Relaxed structures from a DFT study of Mn on W's site at the 1/2⟨111⟩ edge dislocation in W (Im-3m)

They can include metastable forms and reference structures, such as a clean host or a free molecule. Learned potentials proposed many of the starting structures, and made any amorphous part.

The defect in the dipole's cell (MnW608, net moment 2.4 μB), relaxed in PBEsol with the first 430 atoms held:
609
Lattice="39.8148 0 0 0.4843 31.2347 -2.5757 0 0 7.7272" pbc="T T T"
W 19.298 15.622 -1.289
W 0.711 15.689 -1.291
W 3.355 15.82 -1.294
W 16.659 15.759 -1.286
W 6.01 15.929 -1.294
W 14.012 15.882 -1.284
W 8.679 15.984 -1.291
W 11.351 15.967 -1.287
W 0.592 20.234 -1.29
W 19.429 20.182 -1.291
W 3.272 20.339 -1.292
W 16.762 20.297 -1.286
W 5.967 20.417 -1.292
W 11.377 20.444 -1.288
W 14.076 20.389 -1.286
W 8.672 20.455 -1.29
W 3.152 24.807 -1.289
W 16.925 24.777 -1.291
W 5.909 24.88 -1.291
W 8.663 24.918 -1.29
W 11.415 24.911 -1.289
W 14.168 24.861 -1.289
W 40.011 29.091 -1.287
W 3.028 29.21 -1.289
W 17.08 29.177 -1.29
W 5.849 29.31 -1.29
W 14.257 29.289 -1.29
W 8.653 29.368 -1.291
W 11.45 29.361 -1.29
W 5.374 9.097 -0.057
W 7.901 9.272 -0.063
W 0.574 0.068 -0.001
W 17.627 0.074 -0.002
W 3.426 0.197 -0.001
W 14.772 0.211 -0.003
W 6.273 0.311 -0.003
W 11.928 0.324 0
W 9.102 0.365 -0.002
W 26.237 4.12 -0.001
W 29.012 4.095 0
W 31.789 4.123 0.001
W 23.455 4.192 0
W 34.573 4.195 0
W 20.657 4.295 0.002
W 37.372 4.295 -0.003
W 0.37 4.408 -0.006
W 17.84 4.415 0.005
W 3.21 4.536 -0.01
W 14.991 4.553 0.006
W 6.105 4.687 -0.01
W 12.079 4.715 -0.001
W 9.093 4.819 0
W 23.569 8.638 -0.002
W 26.292 8.576 -0.002
W 29.019 8.553 -0.001
W 31.748 8.574 0.001
W 34.474 8.634 0.002
W 20.855 8.729 0.001
W 37.193 8.722 -0.002
W 18.154 8.838 0.008
W 39.901 8.827 -0.008
W 2.76 8.949 -0.023
W 15.489 8.968 0.026
W 10.375 9.293 0.041
W 29.024 13.022 -0.001
W 31.713 13.048 0.002
W 23.664 13.137 -0.005
W 26.338 13.055 -0.004
W 34.39 13.124 0.003
W 37.052 13.234 0.002
W 21.007 13.252 -0.003
W 18.364 13.384 -0.001
W 39.701 13.363 0
W 2.523 13.502 -0.004
W 15.731 13.528 0.002
W 5.157 13.643 -0.005
W 7.801 13.742 -0.004
W 13.098 13.666 0.002
W 10.452 13.753 0
W 18.472 17.949 0.001
W 39.592 17.923 -0.003
W 2.43 18.047 -0.005
W 5.097 18.148 -0.005
W 15.82 18.071 0.002
W 7.779 18.21 -0.003
W 10.468 18.217 0
W 13.151 18.166 0.002
W 18.644 22.481 -0.005
W 2.308 22.552 -0.002
W 5.031 22.632 -0.004
W 15.933 22.578 -0.001
W 7.758 22.681 -0.003
W 10.486 22.687 -0.001
W 13.212 22.651 0
W 18.875 26.91 -0.005
W 2.158 26.983 0
W 16.072 27.02 -0.002
W 4.952 27.076 -0.002
W 7.733 27.134 -0.003
W 10.508 27.145 -0.002
W 13.285 27.104 -0.001
W 38.972 31.217 -0.001
W 12.895 9.13 0.063
W 7.845 6.914 1.249
W 22.458 2.027 1.288
W 36.509 2.071 1.286
W 19.623 2.152 1.289
W 39.346 2.193 1.285
W 2.385 2.325 1.284
W 16.77 2.29 1.288
W 13.895 2.44 1.286
W 5.261 2.468 1.286
W 8.141 2.579 1.282
W 11.014 2.568 1.288
W 28.098 6.325 1.287
W 30.85 6.332 1.288
W 22.591 6.436 1.289
W 25.346 6.362 1.287
W 33.605 6.383 1.288
W 19.829 6.534 1.292
W 36.365 6.465 1.286
W 17.058 6.646 1.3
W 39.13 6.564 1.281
W 2.091 6.674 1.271
W 4.908 6.789 1.259
W 14.248 6.765 1.31
W 11.331 6.902 1.325
W 25.418 10.831 1.284
W 28.12 10.79 1.286
W 30.826 10.796 1.288
W 33.528 10.847 1.29
W 22.728 10.913 1.284
W 36.219 10.936 1.29
W 20.054 11.022 1.287
W 38.894 11.047 1.287
W 17.401 11.149 1.293
W 1.731 11.175 1.279
W 4.355 11.326 1.27
W 14.775 11.3 1.302
W 6.958 11.479 1.267
W 9.565 11.543 1.288
W 12.173 11.461 1.306
W 22.818 15.442 1.283
W 36.124 15.464 1.291
W 20.178 15.576 1.285
W 38.766 15.598 1.287
W 1.592 15.734 1.284
W 17.539 15.714 1.289
W 14.896 15.844 1.292
W 4.239 15.86 1.281
W 12.24 15.945 1.29
W 6.899 15.955 1.283
W 9.57 15.986 1.287
W 1.483 20.271 1.284
W 17.653 20.261 1.288
W 4.169 20.369 1.283
W 6.868 20.435 1.285
W 12.278 20.431 1.289
W 14.973 20.361 1.29
W 9.574 20.457 1.287
W 1.309 24.746 1.289
W 17.845 24.745 1.283
W 4.072 24.835 1.286
W 15.086 24.836 1.286
W 6.828 24.898 1.285
W 9.58 24.921 1.286
W 12.332 24.899 1.287
W 1.141 29.131 1.288
W 18.025 29.135 1.285
W 3.97 29.246 1.286
W 6.786 29.336 1.285
W 12.383 29.343 1.285
W 15.196 29.255 1.286
W 9.586 29.374 1.285
W 3.644 8.994 2.544
W 6.228 9.16 2.504
W 8.746 9.3 2.54
W 18.579 0.028 2.575
W 1.525 0.112 2.575
W 4.377 0.238 2.574
W 15.724 0.166 2.573
W 7.218 0.338 2.571
W 12.874 0.291 2.574
W 10.042 0.362 2.574
W 27.163 4.106 2.575
W 29.937 4.099 2.576
W 32.716 4.143 2.576
W 24.384 4.164 2.575
W 35.505 4.226 2.575
W 21.591 4.258 2.577
W 38.308 4.331 2.572
W 1.313 4.449 2.568
W 18.781 4.373 2.579
W 15.946 4.505 2.583
W 4.167 4.583 2.566
W 7.089 4.737 2.574
W 13.058 4.661 2.581
W 10.076 4.81 2.566
W 24.476 8.614 2.573
W 27.2 8.563 2.574
W 29.928 8.555 2.576
W 32.656 8.59 2.577
W 21.758 8.696 2.575
W 35.381 8.661 2.577
W 19.052 8.8 2.581
W 38.098 8.755 2.572
W 0.982 8.865 2.564
W 16.375 8.921 2.593
W 13.754 9.07 2.625
W 11.222 9.255 2.642
W 27.232 13.038 2.573
W 29.921 13.024 2.576
W 24.554 13.105 2.571
W 32.607 13.068 2.578
W 21.891 13.211 2.572
W 35.28 13.158 2.579
W 19.244 13.339 2.574
W 37.936 13.276 2.577
W 0.766 13.408 2.574
W 16.608 13.479 2.577
W 3.401 13.55 2.571
W 13.976 13.623 2.578
W 6.037 13.683 2.571
W 11.336 13.732 2.577
W 8.685 13.758 2.573
W 19.353 17.905 2.576
W 0.66 17.966 2.572
W 16.705 18.033 2.577
W 3.317 18.084 2.57
W 14.043 18.138 2.578
W 5.99 18.174 2.571
W 8.675 18.219 2.573
W 11.364 18.205 2.576
W 16.838 22.548 2.574
W 3.215 22.581 2.572
W 14.12 22.63 2.576
W 5.939 22.653 2.572
W 8.667 22.688 2.573
W 11.395 22.68 2.575
W 3.09 27.016 2.574
W 17.005 26.986 2.572
W 5.88 27.1 2.573
W 8.658 27.144 2.573
W 11.433 27.137 2.574
W 14.212 27.08 2.574
W 20.015 31.216 2.575
W 3.022 6.712 3.841
W 5.87 6.835 3.829
W 5.223 11.382 3.842
W 7.826 11.514 3.846
W 20.57 2.109 3.864
W 37.454 2.111 3.861
W 0.48 2.236 3.86
W 17.724 2.243 3.864
W 3.342 2.372 3.86
W 14.856 2.39 3.862
W 6.223 2.512 3.862
W 11.973 2.532 3.86
W 9.099 2.584 3.859
W 26.263 6.345 3.862
W 29.015 6.322 3.863
W 31.768 6.345 3.864
W 23.51 6.408 3.863
W 34.524 6.407 3.863
W 20.75 6.499 3.866
W 37.286 6.497 3.86
W 0.238 6.599 3.854
W 17.984 6.607 3.872
W 15.193 6.724 3.884
W 8.96 6.919 3.85
W 12.319 6.864 3.899
W 26.318 10.813 3.861
W 29.022 10.786 3.862
W 31.728 10.808 3.864
W 23.624 10.882 3.859
W 34.427 10.874 3.866
W 20.943 10.983 3.861
W 37.113 10.971 3.865
W 18.283 11.105 3.866
W 39.78 11.088 3.86
W 2.609 11.222 3.852
W 15.648 11.246 3.874
W 13.041 11.413 3.883
W 10.437 11.53 3.874
W 21.058 15.53 3.86
W 37.005 15.508 3.865
W 39.646 15.643 3.862
W 18.419 15.668 3.863
W 2.473 15.778 3.858
W 15.778 15.802 3.867
W 5.124 15.897 3.857
W 13.127 15.916 3.867
W 7.788 15.974 3.86
W 10.46 15.981 3.864
W 18.542 20.222 3.863
W 2.377 20.306 3.859
W 15.868 20.331 3.865
W 5.068 20.395 3.859
W 7.77 20.447 3.861
W 13.178 20.412 3.865
W 10.476 20.453 3.863
W 2.231 24.778 3.863
W 16.005 24.808 3.861
W 4.99 24.859 3.861
W 7.746 24.911 3.861
W 10.498 24.919 3.862
W 13.25 24.882 3.862
W 18.971 29.092 3.86
W 2.086 29.171 3.863
W 16.137 29.217 3.861
W 4.91 29.28 3.861
W 13.319 29.319 3.861
W 7.72 29.356 3.861
W 10.518 29.371 3.861
W 16.676 0.12 5.149
W 5.325 0.277 5.149
W 13.822 0.253 5.149
W 8.161 0.356 5.148
W 36.438 4.259 5.149
W 39.246 4.369 5.146
W 2.259 4.491 5.142
W 5.133 4.634 5.141
W 11.078 4.768 5.137
W 25.384 8.593 5.149
W 39.001 8.79 5.146
W 1.873 8.905 5.135
W 4.513 9.043 5.108
W 7.064 9.223 5.073
W 28.128 13.027 5.149
W 25.445 13.078 5.147
W 22.777 13.173 5.147
W 20.125 13.295 5.148
W 1.645 13.455 5.149
W 4.278 13.598 5.146
W 6.918 13.717 5.147
W 38.711 17.879 5.149
W 1.544 18.008 5.147
W 4.206 18.118 5.146
W 6.884 18.195 5.147
W 17.742 22.515 5.148
W 4.122 22.608 5.147
W 6.848 22.669 5.148
W 17.939 26.949 5.147
W 6.806 27.119 5.148
W 9.583 27.148 5.149
W 15.141 27.052 5.149
W 39.438 0.025 5.15
W 2.475 0.155 5.151
W 10.984 0.347 5.151
W 25.311 4.14 5.151
W 28.088 4.098 5.151
W 30.863 4.108 5.152
W 22.524 4.224 5.152
W 33.644 4.167 5.151
W 19.72 4.334 5.154
W 16.896 4.459 5.158
W 14.028 4.606 5.156
W 8.095 4.783 5.159
W 28.11 8.556 5.15
W 30.838 8.562 5.152
W 33.565 8.611 5.153
W 22.663 8.666 5.15
W 36.287 8.69 5.151
W 19.952 8.763 5.154
W 17.263 8.878 5.163
W 14.616 9.017 5.187
W 12.057 9.2 5.225
W 9.556 9.3 5.156
W 30.817 13.033 5.152
W 33.499 13.094 5.154
W 36.167 13.195 5.154
W 38.819 13.319 5.152
W 17.486 13.431 5.151
W 14.854 13.577 5.154
W 12.218 13.703 5.154
W 9.568 13.762 5.15
W 20.233 17.86 5.15
W 17.589 17.992 5.153
W 14.932 18.106 5.154
W 9.572 18.221 5.15
W 12.259 18.189 5.153
W 1.403 22.52 5.151
W 15.027 22.606 5.151
W 9.577 22.69 5.15
W 12.304 22.668 5.151
W 1.223 26.947 5.152
W 4.022 27.047 5.15
W 12.358 27.123 5.15
W 20.968 31.17 5.151
W 35.567 2.032 6.438
W 21.515 2.067 6.44
W 18.675 2.197 6.44
W 38.399 2.151 6.436
W 1.431 2.28 6.436
W 15.814 2.339 6.439
W 4.301 2.42 6.437
W 12.933 2.49 6.436
W 7.182 2.55 6.436
W 10.057 2.582 6.439
W 27.181 6.332 6.438
W 29.933 6.325 6.439
W 24.428 6.383 6.439
W 32.686 6.362 6.44
W 35.444 6.435 6.438
W 21.671 6.467 6.441
W 38.208 6.53 6.435
W 1.163 6.636 6.426
W 18.907 6.569 6.446
W 3.961 6.749 6.413
W 6.849 6.882 6.393
W 27.219 10.799 6.437
W 29.924 10.788 6.439
W 32.629 10.825 6.441
W 21.835 10.947 6.436
W 24.52 10.855 6.435
W 35.324 10.903 6.442
W 38.005 11.008 6.439
W 0.849 11.131 6.433
W 19.167 11.063 6.44
W 16.523 11.196 6.447
W 3.483 11.273 6.424
W 6.089 11.435 6.417
W 8.694 11.537 6.429
W 21.938 15.485 6.435
W 37.886 15.553 6.44
W 16.128 6.685 6.456
W 13.293 6.811 6.466
W 10.273 6.922 6.451
W 13.906 11.357 6.457
W 11.304 11.501 6.455
W 29.904 19.722 -1.275
W 27.302 19.758 -1.303
W 32.51 19.807 -1.267
W 24.695 19.892 -1.308
W 22.076 20.048 -1.298
W 35.117 19.966 -1.274
W 37.749 20.11 -1.283
W 28.251 24.314 -1.314
W 25.287 24.436 -1.32
W 34.632 24.49 -1.264
W 22.463 24.558 -1.307
W 37.433 24.605 -1.276
W 0.388 24.713 -1.285
W 19.688 24.674 -1.297
W 28.532 28.653 -1.294
W 31.404 28.674 -1.283
W 25.659 28.755 -1.289
W 34.287 28.814 -1.287
W 22.778 28.906 -1.29
W 19.919 29.048 -1.291
W 37.16 28.96 -1.286
W 31.737 24.354 -1.237
W 26.549 22.056 -0.074
W 26.383 17.548 -0.004
W 29.03 17.491 0
W 31.678 17.529 0.004
W 34.318 17.642 0.003
W 23.745 17.669 -0.005
W 21.112 17.813 -0.002
W 36.952 17.785 0.001
W 29.051 22.009 0.005
W 23.982 22.227 -0.036
W 34.093 22.192 0.044
W 36.728 22.335 0.016
W 21.334 22.366 -0.014
W 39.412 22.451 0.004
W 30.479 26.437 -0.006
W 27.506 26.474 0.012
W 24.558 26.641 -0.009
W 33.454 26.598 0.01
W 36.333 26.748 0.008
W 21.696 26.785 -0.009
W 39.164 26.873 0.003
W 27.61 30.894 -0.002
W 30.432 30.877 0.002
W 24.772 30.991 -0.001
W 33.265 30.958 0.001
W 21.919 31.124 0
W 36.117 31.084 -0.002
W 31.547 22.017 0.077
W 26.257 24.382 1.248
W 25.277 1.924 1.287
W 28.078 1.869 1.288
W 30.874 1.884 1.288
W 33.683 1.959 1.288
W 25.471 15.331 1.282
W 28.136 15.266 1.285
W 30.807 15.272 1.29
W 33.472 15.346 1.292
W 28.168 19.736 1.272
W 30.773 19.745 1.306
W 25.561 19.836 1.266
W 33.379 19.854 1.309
W 22.952 19.998 1.275
W 35.992 20.015 1.299
W 20.314 20.138 1.283
W 38.633 20.153 1.29
Mn 29.55 24.346 1.28
W 32.722 24.394 1.326
W 23.398 24.52 1.265
W 35.571 24.528 1.309
W 20.61 24.636 1.277
W 38.358 24.642 1.296
W 29.491 28.645 1.288
W 26.617 28.712 1.285
W 32.366 28.72 1.29
W 23.735 28.857 1.285
W 35.248 28.865 1.289
W 20.869 29.001 1.285
W 38.113 29.005 1.289
W 27.386 21.997 2.508
W 24.849 22.175 2.528
W 27.265 17.519 2.572
W 29.913 17.493 2.576
W 24.624 17.624 2.571
W 32.559 17.561 2.579
W 35.197 17.689 2.579
W 21.991 17.766 2.573
W 37.832 17.832 2.575
W 29.877 22.007 2.588
W 34.963 22.242 2.608
W 22.223 22.322 2.557
W 19.545 22.443 2.569
W 37.619 22.376 2.586
W 0.5 22.487 2.578
W 28.508 26.425 2.578
W 31.479 26.482 2.566
W 25.526 26.587 2.564
W 22.645 26.74 2.566
W 34.421 26.651 2.584
W 37.28 26.791 2.582
W 19.812 26.871 2.57
W 40.101 26.911 2.578
W 28.553 30.875 2.574
W 31.375 30.898 2.578
W 25.721 30.952 2.575
W 34.214 30.998 2.576
W 22.87 31.079 2.576
W 37.068 31.128 2.574
W 32.387 22.073 2.651
W 26.431 19.791 3.843
W 23.825 19.948 3.848
W 27.244 24.345 3.814
W 24.339 24.48 3.838
W 21.534 24.598 3.848
W 26.213 1.899 3.863
W 29.01 1.867 3.864
W 31.808 1.903 3.864
W 23.4 1.99 3.864
W 34.623 1.994 3.863
W 26.359 15.303 3.859
W 29.027 15.261 3.862
W 31.696 15.29 3.867
W 23.702 15.402 3.858
W 34.357 15.382 3.868
W 29.038 19.718 3.855
W 31.639 19.77 3.881
W 34.247 19.91 3.883
W 21.197 20.094 3.856
W 36.869 20.064 3.871
W 39.519 20.194 3.863
W 30.749 24.315 3.895
W 33.687 24.447 3.894
W 36.505 24.567 3.88
W 18.766 24.709 3.857
W 39.281 24.678 3.869
W 27.579 28.666 3.857
W 30.451 28.654 3.87
W 24.696 28.806 3.861
W 33.325 28.763 3.864
W 36.205 28.913 3.865
W 21.823 28.955 3.861
W 39.062 29.048 3.865
W 28.147 17.5 5.149
W 25.503 17.584 5.148
W 22.868 17.718 5.147
W 28.228 21.959 5.101
W 25.707 22.12 5.091
W 23.108 22.277 5.125
W 20.442 22.404 5.141
W 29.492 26.403 5.149
W 26.502 26.529 5.146
W 23.597 26.693 5.141
W 20.753 26.829 5.144
W 26.667 30.918 5.148
W 30.795 17.507 5.154
W 33.438 17.6 5.154
W 36.074 17.737 5.154
W 30.706 21.969 5.214
W 33.232 22.139 5.209
W 35.841 22.29 5.174
W 38.513 22.414 5.159
W 32.48 26.54 5.158
W 35.381 26.702 5.16
W 38.223 26.833 5.156
W 29.492 30.869 5.151
W 32.319 30.923 5.154
W 23.822 31.034 5.152
W 35.165 31.041 5.15
W 38.02 31.172 5.15
W 27.146 1.881 6.439
W 29.941 1.871 6.44
W 32.744 1.929 6.44
W 24.339 1.955 6.439
W 27.247 15.281 6.436
W 29.917 15.263 6.44
W 32.584 15.316 6.444
W 24.586 15.365 6.433
W 35.24 15.421 6.443
